Relaxed surfaces of ZnMg2As3Rb3 (Cmme)

Miller indices refer to the conventional cell with roughly a = 6.3 Å, b = 18.8 Å, c = 7.9 Å. A slab's termination, or an adsorbate's site, needn't be the most stable one. Unless it was free, the lattice is the bulk crystal's, which may come from another functional.

A (001) slab (12 As, 8 Mg, 12 Rb and 4 Zn atoms), relaxed in r2SCAN+rVV10:
36
Lattice="6.2815 0 0 -3.1407 9.3859 0 0 0 29.4723" pbc="T T F"
Rb 3.141 1.516 7.729
Rb 0 4.693 7.674
Rb 3.141 7.87 7.729
As 3.141 4.693 9.147
As 0 1.487 9.199
As 0 7.898 9.199
Mg 1.571 3.094 10.648
Mg 4.71 3.094 10.648
Mg -1.571 6.292 10.648
Mg 1.571 6.292 10.648
Zn 1.57 0 10.651
Zn 4.711 0 10.651
As 3.141 1.491 12.109
As 3.141 7.895 12.109
As 0 4.693 12.152
Rb 0 1.522 13.548
Rb 0 7.864 13.548
Rb 3.141 4.693 13.6
Rb 3.141 1.522 15.924
Rb 0 4.693 15.872
Rb 3.141 7.864 15.924
As 3.141 4.693 17.32
As 0 1.491 17.363
As 0 7.895 17.363
Zn 1.57 0 18.821
Zn 4.711 0 18.821
Mg 1.569 3.094 18.824
Mg 4.712 3.094 18.824
Mg -1.569 6.292 18.824
Mg 1.569 6.292 18.824
As 3.141 1.487 20.274
As 0 4.693 20.325
As 3.141 7.898 20.274
Rb 0 1.516 21.744
Rb 0 7.87 21.744
Rb 3.141 4.693 21.798

A (010) slab (12 As, 8 Mg, 12 Rb and 4 Zn atoms), relaxed in r2SCAN+rVV10:
36
Lattice="6.2815 0 0 0 7.8664 0 0 0 34.6718" pbc="T T F"
Zn 1.57 0 8.418
Rb 3.246 2.807 8.84
Rb 6.176 5.059 8.84
As 0.078 1.529 9.281
As 3.062 6.337 9.281
Mg 4.711 0 10.808
Mg 1.57 0 11.078
As 3.187 1.463 12.529
Rb 0.025 2.901 12.496
Rb 3.116 4.966 12.496
As 6.235 6.403 12.529
Mg 1.57 0 14.186
Mg 4.711 0 14.157
As 0.006 1.421 15.812
Rb 3.149 2.813 15.784
Rb 6.273 5.053 15.784
As 3.135 6.445 15.812
Zn 1.57 0 17.339
Zn 4.711 0 17.332
As 3.147 1.421 18.859
Rb 0.008 2.813 18.888
Rb 3.132 5.053 18.888
As 6.275 6.445 18.859
Mg 1.57 0 20.514
Mg 4.711 0 20.486
As 0.047 1.463 22.142
As 3.094 6.403 22.142
Rb 3.166 2.901 22.176
Rb 6.256 4.966 22.176
Mg 4.711 0 23.594
Mg 1.57 0 23.864
As 3.219 1.529 25.391
As 6.203 6.337 25.391
Rb 0.105 2.807 25.831
Rb 3.036 5.059 25.831
Zn 4.711 0 26.254

A (001) slab (18 As, 12 Mg, 18 Rb and 6 Zn atoms), relaxed in r2SCAN+rVV10 with the first 18 atoms held:
54
Lattice="6.2815 0 0 -3.1407 9.3859 0 0 0 37.3388" pbc="T T F"
Rb 3.141 1.528 15.847
Rb 0 4.693 15.816
Rb 3.141 7.858 15.847
As 0 1.498 17.231
As 3.141 4.693 17.201
As 0 7.888 17.231
Zn 1.57 0 18.669
Zn 4.711 0 18.669
Mg 1.57 3.096 18.669
Mg 4.711 3.096 18.669
Mg -1.57 6.29 18.669
Mg 1.57 6.29 18.669
As 3.141 1.498 20.107
As 0 4.693 20.138
As 3.141 7.888 20.107
Rb 0 1.528 21.491
Rb 3.141 4.693 21.522
Rb 0 7.858 21.491
Rb 3.141 1.517 7.647
Rb 0 4.693 7.591
Rb 3.141 7.869 7.647
As 0 1.488 9.115
As 3.141 4.693 9.065
As 0 7.898 9.115
Zn 1.57 0 10.567
Zn 4.711 0 10.567
Mg 1.571 3.095 10.566
Mg 4.71 3.095 10.566
Mg -1.571 6.291 10.566
Mg 1.571 6.291 10.566
As 3.141 1.491 12.027
As 3.141 7.895 12.027
As 0 4.693 12.071
Rb 0 1.522 13.46
Rb 3.141 4.693 13.511
Rb 0 7.863 13.46
Rb 0 4.693 23.828
Rb 3.141 1.522 23.879
Rb 3.141 7.863 23.879
As 0 1.491 25.312
As 3.141 4.693 25.268
As 0 7.895 25.312
Zn 1.57 0 26.772
Zn 4.711 0 26.772
Mg 1.569 3.095 26.772
Mg 4.712 3.095 26.772
Mg -1.569 6.291 26.772
Mg 1.569 6.291 26.772
As 3.141 1.488 28.223
As 3.141 7.898 28.223
As 0 4.693 28.274
Rb 0 1.517 29.692
Rb 3.141 4.693 29.748
Rb 0 7.869 29.692
